Relaxed structures: P42/nmc ZrO2(001) on P21/m ZrSe3(001)

3 cells of ZrO2(001) on 2 of ZrSe3(001), with [100] along [010]; the film is strained by +4.6% and +0.4% in the plane and −0.7% along its normal. The learned potential PET-MAD placed the film on the substrate, for up to three pairs of terminations. DFT then relaxed up to 6 Å on each side of the interface, with the rest of the substrate held and the rest of the film rigid, and the same atoms of each slab alone.

The interface (42 O, 36 Se and 33 Zr atoms), relaxed in r2SCAN+rVV10:
111
Lattice="3.761 0 0 0 10.8353 0 0 0 60.48" pbc="T T F"
Se 0.933 2.155 7.681
Se 0.942 5.233 7.656
Se 0.933 7.573 7.681
Se 0.942 10.65 7.656
Zr 2.818 0.978 9.301
Zr 2.818 6.396 9.301
Se 2.821 3.69 10.288
Se 2.821 9.107 10.288
Se 0.939 0.977 11.283
Se 0.939 6.395 11.283
Zr 0.94 3.688 12.27
Zr 0.94 9.106 12.27
Se 2.821 2.49 13.874
Se 2.821 4.844 13.931
Se 2.821 7.908 13.874
Se 2.821 10.261 13.931
Se 0.94 1.056 17.111
Se 0.94 6.474 17.111
Se 0.94 3.41 17.168
Se 0.94 8.828 17.168
Zr 2.821 2.211 18.773
Zr 2.821 7.629 18.773
Se 2.821 4.924 19.745
Se 2.821 10.342 19.745
Se 0.94 2.209 20.761
Se 0.94 7.627 20.761
Zr 0.94 4.922 21.734
Zr 0.94 10.34 21.734
Se 2.821 3.724 23.338
Se 2.821 9.141 23.338
Se 2.821 0.66 23.395
Se 2.821 6.078 23.395
Se 0.94 2.29 26.575
Se 0.94 4.644 26.632
Se 0.94 7.708 26.575
Se 0.94 10.062 26.632
Zr 2.821 3.445 28.237
Zr 2.821 8.863 28.237
Se 2.823 0.734 29.202
Se 2.823 6.162 29.204
Se 0.941 3.445 30.213
Se 0.941 8.863 30.23
Zr 0.943 0.726 31.188
Zr 0.943 6.168 31.189
Se 2.825 1.936 32.753
Se 2.825 4.956 32.754
Se 2.823 7.306 32.872
Se 2.823 10.422 32.87
O 0.921 1.65 35.315
O 0.921 5.288 35.316
O 0.916 8.884 35.28
Zr 2.729 1.658 36.117
Zr 2.728 5.28 36.117
Zr 2.719 8.886 36.093
O 3.066 3.469 36.978
O 3.066 7.088 36.979
O 3.065 10.685 36.977
O 1.641 1.661 37.989
O 1.641 5.277 37.989
O 1.629 8.887 37.976
Zr 2.029 3.468 38.911
Zr 2.027 7.086 38.908
Zr 2.027 10.686 38.907
O 0.122 3.472 39.818
O 0.12 7.086 39.818
O 0.12 10.694 39.818
O 2.031 1.671 40.489
O 2.031 5.28 40.489
O 2.031 8.893 40.485
Zr 0.149 1.673 41.436
Zr 0.149 5.285 41.436
Zr 0.149 8.897 41.436
O 0.149 3.479 42.47
O 0.149 7.091 42.47
O 0.149 10.702 42.47
O 2.03 1.674 43.016
O 2.03 5.285 43.016
O 2.03 8.897 43.016
Zr 2.029 3.479 44.051
Zr 2.029 7.091 44.051
Zr 2.029 10.703 44.051
O 0.149 3.479 45.041
O 0.149 7.091 45.041
O 0.149 10.703 45.041
O 2.029 1.673 45.609
O 2.029 5.285 45.609
O 2.029 8.897 45.609
Zr 0.149 1.673 46.6
Zr 0.149 5.285 46.6
Zr 0.149 8.897 46.6
O 3.506 3.479 47.557
O 3.506 7.091 47.557
O 3.506 10.703 47.557
O 1.27 1.674 48.442
O 1.27 5.285 48.442
O 1.27 8.897 48.442
Zr 0.886 3.478 49.392
Zr 0.886 7.09 49.392
Zr 0.886 10.702 49.392
O 2.807 3.478 50.245
O 2.807 7.09 50.245
O 2.807 10.702 50.245
O 0.908 1.695 51.075
O 0.908 5.307 51.075
O 0.908 8.919 51.075
Zr 2.787 1.721 51.916
Zr 2.787 5.333 51.916
Zr 2.787 8.945 51.916
O 2.782 3.518 52.853
O 2.782 7.13 52.853
O 2.782 10.742 52.853

The strained slab of P42/nmc ZrO2(001) alone (42 O and 21 Zr atoms), relaxed in r2SCAN+rVV10:
63
Lattice="3.761 0 0 0 10.8353 0 0 0 30.72" pbc="T T F"
O 3.107 1.539 6.593
O 3.109 5.451 6.593
O 2.199 8.911 6.648
Zr 1.298 1.606 7.412
Zr 1.299 5.383 7.412
Zr 0.225 8.911 7.518
O 1.03 3.494 8.164
O 0.822 7.149 8.39
O 0.821 10.675 8.389
O 2.369 1.658 9.262
O 2.37 5.33 9.262
O 2.704 8.912 9.307
Zr 2.024 3.494 10.166
Zr 2.058 7.133 10.206
Zr 2.058 10.688 10.206
O 0.177 3.497 11.055
O 0.201 7.091 11.149
O 0.201 10.736 11.148
O 2.044 1.713 11.768
O 2.043 5.276 11.768
O 2.028 8.912 11.753
Zr 0.16 1.68 12.721
Zr 0.16 5.292 12.721
Zr 0.16 8.904 12.721
O 0.161 3.486 13.755
O 0.161 7.098 13.755
O 0.161 10.709 13.755
O 2.041 1.681 14.301
O 2.041 5.292 14.301
O 2.041 8.904 14.301
Zr 2.041 3.486 15.336
Zr 2.041 7.098 15.336
Zr 2.041 10.71 15.336
O 0.16 3.486 16.325
O 0.16 7.098 16.325
O 0.16 10.71 16.325
O 2.041 1.68 16.894
O 2.041 5.292 16.894
O 2.041 8.904 16.894
Zr 0.16 1.68 17.885
Zr 0.16 5.292 17.885
Zr 0.16 8.904 17.885
O 3.518 3.486 18.841
O 3.518 7.098 18.841
O 3.518 10.71 18.841
O 1.282 1.681 19.727
O 1.282 5.292 19.727
O 1.282 8.904 19.727
Zr 0.897 3.485 20.676
Zr 0.897 7.097 20.676
Zr 0.897 10.709 20.676
O 2.818 3.485 21.529
O 2.818 7.097 21.529
O 2.818 10.709 21.529
O 0.919 1.702 22.36
O 0.919 5.314 22.36
O 0.919 8.926 22.36
Zr 2.798 1.728 23.2
Zr 2.798 5.34 23.2
Zr 2.798 8.952 23.2
O 2.793 3.525 24.138
O 2.793 7.137 24.138
O 2.793 10.749 24.138
